Relaxed structures: P42/mnm RuO2(100) on R-3m NaTlO2(10-14)

5 cells of RuO2(100) on 3 of NaTlO2(10-14), with [012] along [3-2-1-1]; the film is strained by +0.1% and −3.7% in the plane and +2.3% along its normal. The learned potential PET-MAD placed the film on the substrate, for up to three pairs of terminations. DFT then relaxed up to 6 Å on each side of the interface, with the rest of the substrate held and the rest of the film rigid, and the same atoms of each slab alone.

The interface (30 Na, 120 O, 30 Ru and 30 Tl atoms), relaxed in r2SCAN+rVV10:
210
Lattice="3.3565 6.6583 0 -6.7131 6.6583 0 0 0 50.4" pbc="T T F"
O -3.349 6.567 6.646
O 0.007 6.567 6.646
O -3.349 13.225 6.646
Na -1.676 4.779 6.676
Na 1.681 4.779 6.676
Na -1.676 11.437 6.676
O -0.007 2.926 6.762
Tl -5.031 8.011 6.757
Tl -1.675 8.011 6.757
Tl 1.682 8.011 6.757
O -3.363 9.585 6.762
O -0.007 9.585 6.762
Tl 0 3.103 9.087
O -1.679 4.68 9.14
O 1.678 4.68 9.14
Na -3.357 6.441 9.105
Na -0.001 6.44 9.105
O -5.035 8.204 9.065
O -1.679 8.204 9.065
O 1.678 8.204 9.065
Tl -3.357 9.761 9.087
Tl 0 9.761 9.087
O -1.679 11.338 9.14
Na -3.357 13.099 9.105
O 0 3.227 11.388
O -3.357 9.886 11.388
O 0 9.886 11.388
Tl -1.678 4.801 11.453
Tl 1.678 4.801 11.453
O -3.357 6.375 11.518
O 0 6.375 11.518
Na -5.035 8.13 11.453
Na -1.678 8.13 11.453
Na 1.678 8.13 11.453
Tl -1.678 11.46 11.453
O -3.357 13.034 11.518
Na 0 3.164 13.817
O -1.678 4.919 13.752
O 1.678 4.919 13.752
Tl -3.357 6.493 13.817
Tl 0 6.493 13.817
Na -3.357 9.823 13.817
Na 0 9.823 13.817
O -1.678 11.578 13.752
Tl -3.357 13.152 13.817
O -5.035 8.068 13.882
O -1.678 8.068 13.882
O 1.678 8.068 13.882
O -3.357 6.612 16.116
O 0 6.612 16.116
O -3.357 13.27 16.116
O 0 3.101 16.245
Na -1.678 4.856 16.18
Na 1.678 4.856 16.18
Tl -5.035 8.185 16.18
Tl -1.678 8.185 16.18
Tl 1.678 8.185 16.18
O -3.357 9.759 16.245
O 0 9.759 16.245
Na -1.678 11.515 16.18
Tl 0 3.219 18.544
Na -3.357 6.548 18.544
Na 0 6.548 18.544
O -5.035 8.303 18.479
O -1.678 8.303 18.479
O 1.678 8.303 18.479
Tl -3.357 9.878 18.544
Tl 0 9.878 18.544
Na -3.357 13.207 18.544
O -1.678 4.793 18.609
O 1.678 4.793 18.609
O -1.678 11.452 18.609
O -3.357 3.337 20.843
O 0 3.337 20.843
O -3.357 9.996 20.843
Tl -1.678 4.911 20.908
Tl 1.678 4.911 20.908
Na -5.035 8.241 20.908
Na -1.678 8.241 20.908
Na 1.678 8.24 20.908
Tl -1.678 11.57 20.908
O -3.357 6.485 20.972
O 0 6.485 20.972
O -3.357 13.144 20.972
O -5.035 5.029 23.206
O -1.678 5.029 23.206
O 1.678 5.029 23.206
Na 0 3.274 23.271
Tl -3.356 6.603 23.271
Tl 0 6.603 23.271
O -5.035 8.177 23.336
O -1.678 8.177 23.336
O 1.678 8.177 23.336
Na -3.357 9.932 23.271
Na 0 9.932 23.271
Tl -3.357 13.262 23.271
Na -1.676 4.954 25.528
O 0.007 0.077 25.612
Tl -1.671 1.66 25.644
Na 1.649 4.941 25.596
O -3.361 6.689 25.553
O 0.023 6.738 25.574
Tl -5.031 8.276 25.639
Tl -1.688 8.29 25.634
O -0.03 3.182 25.696
O -3.387 9.835 25.658
Na -1.678 11.614 25.662
O 0.053 9.912 25.806
O -1.622 8.338 27.834
O 1.43 4.83 27.899
O -1.581 1.889 27.991
O -4.939 8.48 27.995
Tl -3.419 9.992 27.973
Tl 0.024 3.296 28.091
Na 0.129 6.765 28.074
Tl -0.115 9.964 28.114
O -1.858 11.386 28.091
Na -3.32 13.212 28.136
Na -3.497 6.695 28.596
O -2.361 4.848 29.438
O -5.49 6.799 30.311
O -2.77 8.154 30.34
O -0.35 3.48 30.445
O 0.077 9.225 30.409
O 2.003 5.268 30.517
Ru -2.154 3.975 31.127
Ru 0.301 5.101 31.334
Ru 3.043 6.57 31.426
Ru -4.372 7.965 31.367
Ru -1.6 9.255 31.382
O -4.004 4.183 32.022
O -1.407 5.538 32.105
O 0.575 1.471 32.24
O 1.253 6.754 32.175
O -3.406 9.483 32.2
O -1.739 2.849 32.711
O -3.739 6.798 32.678
O -1.035 8.146 32.745
O -3.054 12.082 32.742
O 0.96 4.104 32.795
Ru -0.016 2.653 33.627
Ru -4.626 5.296 33.575
Ru -1.996 6.654 33.608
Ru 0.709 7.988 33.586
Ru -3.992 10.634 33.633
O -0.922 1.155 34.507
O -2.897 5.145 34.474
O -0.244 6.499 34.478
O -4.949 9.162 34.506
O -2.209 10.477 34.465
O -0.572 3.834 35.025
O 2.125 5.159 35.021
O -5.252 6.473 34.991
O -2.586 7.821 35.007
O 0.113 9.155 35.006
Ru -2.31 3.964 35.905
Ru 0.371 5.304 35.902
Ru 3.068 6.623 35.899
Ru -4.327 7.954 35.896
Ru -1.631 9.289 35.898
O 0.643 1.44 36.789
O -4.056 4.104 36.789
O -1.371 5.435 36.789
O 1.315 6.767 36.789
O -3.385 9.43 36.789
O -1.703 2.773 37.277
O 0.982 4.104 37.277
O -3.717 6.768 37.277
O -1.032 8.099 37.277
O -3.046 12.094 37.277
Ru 0.032 2.639 38.178
Ru -4.667 5.302 38.178
Ru -1.982 6.634 38.178
Ru 0.704 7.966 38.178
Ru -3.996 10.629 38.178
O -0.91 1.173 39.063
O -2.924 5.168 39.063
O -0.239 6.5 39.063
O -4.938 9.163 39.063
O -2.253 10.495 39.063
O -0.573 3.837 39.58
O 2.112 5.169 39.58
O -5.272 6.501 39.58
O -2.587 7.832 39.58
O 0.098 9.164 39.58
Ru -2.319 3.979 40.469
Ru 0.366 5.311 40.469
Ru 3.052 6.642 40.469
Ru -4.333 7.974 40.469
Ru -1.648 9.306 40.469
O 0.636 1.455 41.367
O -4.063 4.119 41.367
O -1.378 5.45 41.367
O 1.307 6.782 41.367
O -3.392 9.445 41.367
O -1.728 2.813 41.909
O 0.957 4.145 41.909
O -3.742 6.808 41.909
O -1.057 8.14 41.909
O -3.071 12.135 41.909
Ru 0.064 2.577 42.756
Ru -4.635 5.24 42.756
Ru -1.95 6.572 42.756
Ru 0.736 7.904 42.756
Ru -3.964 10.567 42.756
O -1.028 1.408 43.742
O -3.042 5.403 43.742
O -0.357 6.735 43.742
O -5.056 9.398 43.742
O -2.371 10.73 43.742

The strained slab of P42/mnm RuO2(100) alone (60 O and 30 Ru atoms), relaxed in r2SCAN+rVV10:
90
Lattice="3.3565 6.6583 0 -6.7131 6.6583 0 0 0 26.88" pbc="T T F"
O -0.694 4.094 6.792
O 1.993 5.42 6.792
O -5.391 6.749 6.795
O -2.708 8.083 6.792
O -0.026 9.421 6.791
Ru -2.286 3.923 7.788
Ru 0.402 5.253 7.788
Ru 3.087 6.581 7.791
Ru -4.298 7.914 7.791
Ru -1.615 9.247 7.789
O 0.617 1.503 8.613
O -4.08 4.164 8.622
O -1.396 5.495 8.621
O 1.287 6.829 8.616
O -3.409 9.492 8.618
O -1.719 2.804 9.178
O 0.966 4.136 9.18
O -3.733 6.798 9.182
O -1.048 8.13 9.18
O -3.062 12.126 9.183
Ru 0.03 2.656 10.069
Ru -4.668 5.318 10.072
Ru -1.983 6.65 10.071
Ru 0.702 7.983 10.069
Ru -3.998 10.645 10.071
O -0.901 1.168 10.946
O -2.916 5.164 10.95
O -0.229 6.495 10.948
O -4.93 9.158 10.948
O -2.245 10.49 10.949
O -0.563 3.831 11.471
O 2.122 5.162 11.472
O -5.262 6.494 11.472
O -2.577 7.826 11.472
O 0.108 9.157 11.472
Ru -2.307 3.967 12.364
Ru 0.379 5.299 12.364
Ru 3.064 6.631 12.364
Ru -4.321 7.962 12.364
Ru -1.636 9.293 12.364
O 0.645 1.443 13.252
O -4.054 4.107 13.252
O -1.369 5.439 13.252
O 1.316 6.77 13.252
O -3.383 9.433 13.252
O -1.702 2.776 13.74
O 0.984 4.107 13.74
O -3.716 6.771 13.74
O -1.03 8.102 13.74
O -3.044 12.097 13.74
Ru 0.034 2.642 14.64
Ru -4.665 5.305 14.64
Ru -1.98 6.637 14.64
Ru 0.705 7.969 14.64
Ru -3.994 10.632 14.64
O -0.909 1.176 15.526
O -2.923 5.171 15.526
O -0.237 6.503 15.526
O -4.937 9.166 15.526
O -2.251 10.498 15.526
O -0.572 3.84 16.043
O 2.114 5.172 16.043
O -5.271 6.504 16.043
O -2.585 7.835 16.043
O 0.1 9.167 16.043
Ru -2.317 3.982 16.932
Ru 0.368 5.314 16.932
Ru 3.053 6.645 16.932
Ru -4.331 7.977 16.932
Ru -1.646 9.309 16.932
O 0.637 1.458 17.829
O -4.062 4.122 17.829
O -1.377 5.454 17.829
O 1.309 6.785 17.829
O -3.391 9.448 17.829
O -1.727 2.816 18.372
O 0.959 4.148 18.372
O -3.741 6.811 18.372
O -1.055 8.143 18.372
O -3.069 12.138 18.372
Ru 0.066 2.58 19.218
Ru -4.633 5.243 19.218
Ru -1.948 6.575 19.218
Ru 0.737 7.907 19.218
Ru -3.962 10.57 19.218
O -1.027 1.411 20.205
O -3.041 5.406 20.205
O -0.355 6.738 20.205
O -5.055 9.401 20.205
O -2.369 10.733 20.205
